Relaxed structures: P63mc MoN(10-10) on Ibam SiSe2(110)

2 cells of MoN(10-10) on 2 of SiSe2(110), with [1-210] along [001]; the film is strained by +2.1% and +0.8% in the plane and −1.0% along its normal. The learned potential PET-MAD placed the film on the substrate, for up to three pairs of terminations. DFT then relaxed up to 6 Å on each side of the interface, with the rest of the substrate held and the rest of the film rigid, and the same atoms of each slab alone.

The interface (48 Mo, 48 N, 32 Se and 16 Si atoms), relaxed in r2SCAN+rVV10:
144
Lattice="5.8508 0 0 0 11.3601 0 0 0 48" pbc="T T F"
Se 5.833 3.573 7.175
Se 2.908 9.253 7.175
Se 2.906 5.561 8.514
Se 5.831 11.241 8.514
Si 1.444 3.853 8.899
Si 4.37 3.853 8.898
Si 1.444 9.533 8.898
Si 4.37 9.533 8.899
Se 2.905 2.138 9.25
Se 5.83 7.819 9.25
Se 5.833 4.134 10.626
Se 2.908 9.814 10.626
Se 0 0.337 12.295
Se 2.925 6.017 12.295
Se 2.925 2.368 13.56
Se 0 8.048 13.56
Si 1.463 0.674 14.016
Si 4.388 0.674 14.016
Si 1.463 6.354 14.016
Si 4.388 6.354 14.016
Se 0 4.661 14.472
Se 2.925 10.341 14.472
Se 0 1.011 15.737
Se 2.925 6.691 15.737
Se 2.925 2.84 17.394
Se 0 8.52 17.394
Se 0 4.871 18.659
Se 2.925 10.551 18.659
Si 1.463 3.177 19.115
Si 4.388 3.177 19.115
Si 1.463 8.857 19.115
Si 4.388 8.857 19.115
Se 0 1.484 19.571
Se 2.925 7.164 19.571
Se 2.925 3.514 20.836
Se 0 9.194 20.836
Se 0.044 5.286 22.439
Se 2.983 10.925 22.455
Se 0.053 1.615 23.837
Se 2.975 7.288 23.839
Si 1.561 5.532 24.137
Si 4.383 5.528 24.14
Si 1.473 11.224 24.149
Si 4.495 11.218 24.15
Se 2.97 3.804 24.579
Se 0.063 9.501 24.625
Se 2.983 0.089 25.922
Se 0.046 5.76 25.916
N 1.494 2.885 27.466
N 4.426 2.884 27.468
N 1.53 8.528 27.474
N 4.433 8.571 27.468
Mo 2.959 1.64 27.982
Mo 0.034 4.119 27.97
Mo 0.121 9.817 28.047
Mo 3.052 7.291 28.083
Mo 0.027 1.457 28.31
Mo 2.96 4.302 28.305
Mo 0.029 7.142 28.262
Mo 2.961 9.977 28.255
N 4.433 0.045 28.829
N 1.496 0.063 28.804
N 1.505 5.713 28.819
N 4.427 5.692 28.829
N 2.956 2.775 29.809
N 0.026 2.991 29.807
N 2.941 8.482 29.775
N 0.01 8.648 29.764
Mo 1.369 1.444 30.53
Mo 1.615 4.31 30.537
Mo 4.287 4.319 30.549
Mo 1.362 7.12 30.514
Mo 4.519 7.132 30.505
Mo 1.594 9.997 30.485
Mo 4.281 10.006 30.529
Mo 4.544 1.457 30.555
N 2.936 0.163 31.344
N 0.025 5.598 31.344
N 2.942 5.86 31.339
N 0.031 11.262 31.338
N 1.49 2.88 32.184
N 4.418 2.882 32.221
N 1.491 8.561 32.172
N 4.42 8.562 32.207
Mo 0.058 1.444 32.874
Mo 2.916 4.317 32.882
Mo 0.058 7.124 32.874
Mo 2.916 9.997 32.882
Mo 2.92 1.478 33.133
Mo 0.071 4.283 33.136
Mo 2.92 7.158 33.133
Mo 0.071 9.963 33.136
N 4.417 0.032 33.791
N 1.491 0.052 33.821
N 1.491 5.732 33.821
N 4.417 5.712 33.791
N 0.054 2.739 34.661
N 2.955 3.017 34.657
N 0.054 8.419 34.661
N 2.955 8.697 34.657
Mo 4.277 1.46 35.45
Mo 4.277 7.14 35.45
Mo 1.66 1.459 35.475
Mo 1.355 4.3 35.471
Mo 4.588 4.297 35.454
Mo 1.66 7.139 35.475
Mo 1.355 9.98 35.471
Mo 4.588 9.977 35.454
N 0.037 0.163 36.281
N 2.971 5.596 36.283
N 0.037 5.843 36.281
N 2.971 11.276 36.283
N 4.438 2.843 37.125
N 1.513 2.916 37.135
N 4.438 8.523 37.125
N 1.513 8.596 37.135
Mo 2.92 1.462 37.896
Mo 5.84 4.287 37.904
Mo 2.92 7.142 37.896
Mo 5.84 9.967 37.904
Mo 0.094 1.504 37.999
Mo 3.03 4.246 38.003
Mo 0.094 7.185 37.999
Mo 3.03 9.926 38.003
N 1.51 0 38.678
N 4.435 0.072 38.681
N 1.51 5.68 38.678
N 4.435 5.752 38.681
N 2.986 2.837 39.785
N 0.057 2.923 39.769
N 2.986 8.517 39.785
N 0.057 8.603 39.769
Mo 1.446 1.367 40.225
Mo 4.536 1.355 40.24
Mo 1.601 4.4 40.243
Mo 4.372 4.389 40.234
Mo 1.446 7.047 40.225
Mo 4.536 7.035 40.24
Mo 1.601 10.08 40.243
Mo 4.372 10.07 40.234
N 2.983 0.088 40.97
N 0.059 5.671 40.973
N 2.983 5.768 40.97
N 0.059 11.351 40.973

The strained slab of P63mc MoN(10-10) alone (48 Mo and 48 N atoms), relaxed in r2SCAN+rVV10:
96
Lattice="5.8508 0 0 0 11.3601 0 0 0 26.88" pbc="T T F"
N 4.434 2.748 6.695
N 1.508 2.862 6.696
N 4.436 8.429 6.694
N 1.509 8.544 6.696
Mo 2.806 1.5 7.393
Mo 5.725 4.119 7.401
Mo 2.806 7.177 7.395
Mo 5.725 9.801 7.402
Mo 0.113 1.438 7.465
Mo 3.045 4.18 7.459
Mo 0.113 7.12 7.465
Mo 3.047 9.858 7.459
N 1.496 5.577 7.934
N 1.497 11.257 7.935
N 4.426 0.038 7.971
N 4.426 5.718 7.968
N 3.054 2.721 9.002
N 0.121 2.888 9.004
N 3.054 8.4 9.003
N 0.121 8.569 9.004
Mo 1.496 1.372 9.695
Mo 1.669 4.245 9.737
Mo 4.413 4.24 9.709
Mo 1.496 7.053 9.695
Mo 1.67 9.925 9.738
Mo 4.413 9.92 9.709
Mo 4.596 1.371 9.756
Mo 4.596 7.051 9.755
N 0.116 5.527 10.55
N 0.116 11.207 10.55
N 3.026 0.081 10.554
N 3.026 5.761 10.554
N 1.523 2.794 11.38
N 4.447 2.827 11.418
N 1.522 8.474 11.38
N 4.447 8.506 11.418
Mo 0.077 1.37 12.084
Mo 2.935 4.243 12.092
Mo 0.077 7.05 12.084
Mo 2.935 9.923 12.092
Mo 2.939 1.403 12.343
Mo 0.09 4.209 12.346
Mo 2.939 7.083 12.343
Mo 0.09 9.889 12.346
N 4.436 5.638 13.001
N 1.51 5.658 13.031
N 1.51 11.338 13.031
N 4.436 11.318 13.001
N 0.073 2.665 13.872
N 2.974 2.943 13.867
N 0.073 8.345 13.872
N 2.974 8.623 13.867
Mo 1.679 1.385 14.685
Mo 4.297 1.386 14.66
Mo 1.375 4.226 14.681
Mo 4.607 4.222 14.664
Mo 1.679 7.065 14.685
Mo 4.297 7.066 14.66
Mo 1.375 9.906 14.681
Mo 4.607 9.902 14.664
N 0.056 0.088 15.491
N 2.99 5.521 15.493
N 0.056 5.769 15.491
N 2.99 11.201 15.493
N 1.532 2.842 16.345
N 4.457 2.769 16.335
N 4.457 8.449 16.335
N 1.532 8.522 16.345
Mo 2.939 1.388 17.106
Mo 0.009 4.213 17.114
Mo 2.939 7.068 17.106
Mo 0.009 9.893 17.114
Mo 0.113 1.43 17.209
Mo 3.049 4.172 17.213
Mo 0.113 7.11 17.209
Mo 3.049 9.852 17.213
N 1.529 5.605 17.888
N 4.454 5.678 17.892
N 1.529 11.285 17.888
N 4.454 11.358 17.892
N 0.076 2.849 18.979
N 3.005 2.763 18.995
N 3.005 8.443 18.995
N 0.076 8.529 18.979
Mo 1.466 1.293 19.435
Mo 4.391 4.315 19.445
Mo 1.466 6.973 19.435
Mo 4.391 9.995 19.445
Mo 4.555 1.281 19.451
Mo 1.62 4.326 19.453
Mo 4.555 6.961 19.451
Mo 1.62 10.006 19.453
N 3.002 0.014 20.18
N 0.078 5.596 20.183
N 3.002 5.694 20.18
N 0.078 11.277 20.183

The interface (48 Mo, 48 N, 32 Se and 16 Si atoms), relaxed in r2SCAN+rVV10:
144
Lattice="5.8508 0 0 0 11.3601 0 0 0 48" pbc="T T F"
Se 5.833 3.573 7.18
Se 2.908 9.253 7.18
Se 2.906 5.561 8.52
Se 5.831 11.241 8.52
Si 1.444 3.853 8.904
Si 4.37 3.853 8.903
Si 1.444 9.533 8.903
Si 4.37 9.533 8.904
Se 2.905 2.138 9.255
Se 5.83 7.819 9.255
Se 5.833 4.134 10.631
Se 2.908 9.814 10.631
Se 0 0.337 12.3
Se 2.925 6.017 12.3
Se 2.925 2.368 13.565
Se 0 8.048 13.565
Si 1.463 0.674 14.021
Si 4.388 0.674 14.021
Si 1.463 6.354 14.021
Si 4.388 6.354 14.021
Se 0 4.661 14.477
Se 2.925 10.341 14.477
Se 0 1.011 15.742
Se 2.925 6.691 15.742
Se 2.925 2.84 17.399
Se 0 8.52 17.399
Se 0 4.871 18.664
Se 2.925 10.551 18.664
Si 1.463 3.177 19.12
Si 4.388 3.177 19.12
Si 1.463 8.857 19.12
Si 4.388 8.857 19.12
Se 0 1.484 19.576
Se 2.925 7.164 19.576
Se 2.925 3.514 20.841
Se 0 9.194 20.841
Se 0.042 5.328 22.437
Se 2.997 11.003 22.433
Se 0.076 1.68 23.811
Se 2.966 7.362 23.816
Si 1.546 5.612 24.14
Si 4.384 5.614 24.131
Si 1.497 11.293 24.137
Si 4.509 11.293 24.125
Se 2.966 3.904 24.613
Se 0.078 9.586 24.614
Se 3.007 0.234 25.878
Se 0.04 5.912 25.883
N 1.512 3.066 27.448
N 4.454 2.971 27.456
N 1.544 8.745 27.452
N 4.456 8.654 27.458
Mo 3.175 4.381 28.142
Mo 2.807 7.344 28.149
Mo 0.256 1.665 28.153
Mo 2.882 1.665 28.188
Mo 5.798 4.381 28.183
Mo 0.177 7.346 28.2
Mo 3.118 10.059 28.181
Mo 5.746 10.064 28.15
N 1.522 0.097 28.77
N 4.469 0.266 28.772
N 1.541 5.777 28.772
N 4.439 5.947 28.77
N 0.04 3.012 29.747
N 2.966 3.038 29.737
N 0.095 8.715 29.747
N 3.021 8.695 29.739
Mo 1.537 1.613 30.413
Mo 4.452 4.433 30.408
Mo 1.543 7.293 30.415
Mo 4.452 10.113 30.41
Mo 4.445 1.565 30.558
Mo 1.527 4.479 30.558
Mo 4.445 7.245 30.558
Mo 1.534 10.159 30.557
N 0.068 0.184 31.309
N 2.993 0.182 31.316
N 0.068 5.861 31.301
N 2.992 5.862 31.325
N 1.537 2.892 32.155
N 4.452 3.153 32.155
N 1.541 8.572 32.156
N 4.456 8.832 32.155
Mo 3.15 1.601 32.981
Mo 5.768 1.602 32.955
Mo 0.228 4.439 32.959
Mo 2.846 4.442 32.977
Mo 3.15 7.281 32.981
Mo 5.768 7.282 32.955
Mo 0.228 10.119 32.959
Mo 2.846 10.123 32.977
N 4.467 0.042 33.768
N 1.518 0.319 33.776
N 4.467 5.722 33.768
N 1.518 5.999 33.776
N 0.058 3.027 34.611
N 2.982 3.023 34.64
N 0.058 8.707 34.611
N 2.982 8.703 34.64
Mo 4.474 1.586 35.293
Mo 1.481 4.459 35.301
Mo 4.474 7.266 35.293
Mo 1.481 10.139 35.301
Mo 1.485 1.62 35.552
Mo 4.487 4.425 35.555
Mo 1.485 7.3 35.552
Mo 4.487 10.105 35.555
N 2.983 0.181 36.232
N 2.983 5.861 36.232
N 0.058 0.183 36.259
N 0.058 5.863 36.259
N 4.449 2.907 37.094
N 1.516 3.137 37.094
N 4.449 8.587 37.094
N 1.516 8.817 37.094
Mo 0.169 1.629 37.9
Mo 2.868 1.629 37.887
Mo 3.097 4.412 37.894
Mo 5.795 4.412 37.901
Mo 0.169 7.309 37.9
Mo 2.868 7.309 37.887
Mo 3.097 10.092 37.894
Mo 5.795 10.092 37.901
N 1.522 0.087 38.647
N 4.443 0.273 38.647
N 1.522 5.768 38.647
N 4.443 5.953 38.647
N 0.059 3.031 39.779
N 2.985 3.018 39.776
N 0.059 8.711 39.779
N 2.985 8.698 39.776
Mo 1.518 1.553 40.142
Mo 4.434 4.493 40.149
Mo 1.518 7.233 40.142
Mo 4.434 10.173 40.149
Mo 4.456 1.46 40.262
Mo 1.532 4.588 40.267
Mo 4.456 7.14 40.262
Mo 1.532 10.268 40.267
N 0.062 0.179 40.941
N 2.984 0.19 40.941
N 0.062 5.859 40.941
N 2.984 5.87 40.941

The strained slab of P63mc MoN(10-10) alone (48 Mo and 48 N atoms), relaxed in r2SCAN+rVV10:
96
Lattice="5.8508 0 0 0 11.3601 0 0 0 26.88" pbc="T T F"
N 4.445 2.923 6.699
N 1.52 3.011 6.7
N 4.445 8.603 6.698
N 1.52 8.691 6.699
Mo 2.859 1.63 7.443
Mo 3.114 4.306 7.444
Mo 5.79 4.304 7.448
Mo 2.859 7.31 7.443
Mo 3.114 9.986 7.444
Mo 5.79 9.983 7.448
Mo 0.182 1.625 7.451
Mo 0.182 7.306 7.451
N 1.522 0.05 7.904
N 4.447 0.203 7.901
N 1.522 5.73 7.904
N 4.447 5.883 7.901
N 0.058 2.972 9.003
N 2.983 2.961 8.996
N 2.983 8.641 8.996
N 0.058 8.652 9.003
Mo 1.517 1.538 9.68
Mo 4.43 4.394 9.681
Mo 1.517 7.218 9.68
Mo 4.43 10.074 9.681
Mo 4.452 1.52 9.763
Mo 1.534 4.413 9.765
Mo 4.452 7.2 9.763
Mo 1.534 10.093 9.765
N 0.059 0.119 10.543
N 0.059 5.799 10.543
N 2.984 0.135 10.557
N 2.984 5.815 10.557
N 1.528 2.841 11.39
N 4.444 3.09 11.389
N 1.528 8.522 11.39
N 4.444 8.77 11.389
Mo 3.141 1.546 12.222
Mo 5.759 1.547 12.197
Mo 0.219 4.384 12.201
Mo 2.837 4.387 12.218
Mo 3.141 7.226 12.222
Mo 5.759 7.227 12.197
Mo 0.219 10.064 12.201
Mo 2.837 10.067 12.218
N 1.509 0.264 13.017
N 4.458 5.667 13.009
N 1.509 5.944 13.017
N 4.458 11.347 13.009
N 0.049 2.972 13.852
N 2.973 2.967 13.881
N 2.973 8.647 13.881
N 0.049 8.652 13.852
Mo 4.465 1.531 14.535
Mo 1.472 4.404 14.542
Mo 4.465 7.211 14.535
Mo 1.472 10.084 14.542
Mo 1.476 1.565 14.793
Mo 4.478 4.37 14.796
Mo 1.476 7.245 14.793
Mo 4.478 10.05 14.796
N 0.049 0.128 15.5
N 2.974 0.126 15.474
N 0.049 5.808 15.5
N 2.974 5.806 15.474
N 4.44 2.852 16.335
N 1.507 3.082 16.336
N 4.44 8.532 16.335
N 1.507 8.762 16.336
Mo 0.16 1.574 17.141
Mo 2.859 1.573 17.128
Mo 3.088 4.357 17.135
Mo 5.786 4.357 17.142
Mo 0.16 7.254 17.141
Mo 2.859 7.253 17.128
Mo 3.088 10.037 17.135
Mo 5.786 10.037 17.142
N 1.512 0.032 17.888
N 4.434 0.217 17.888
N 1.512 5.712 17.888
N 4.434 5.897 17.888
N 0.05 2.976 19.02
N 2.976 2.963 19.017
N 2.976 8.643 19.017
N 0.05 8.656 19.02
Mo 1.509 1.498 19.383
Mo 4.425 4.438 19.39
Mo 1.509 7.178 19.383
Mo 4.425 10.118 19.39
Mo 4.447 1.405 19.503
Mo 1.522 4.532 19.508
Mo 4.447 7.085 19.503
Mo 1.522 10.213 19.508
N 0.053 0.124 20.183
N 2.975 0.135 20.182
N 0.053 5.804 20.183
N 2.975 5.815 20.182
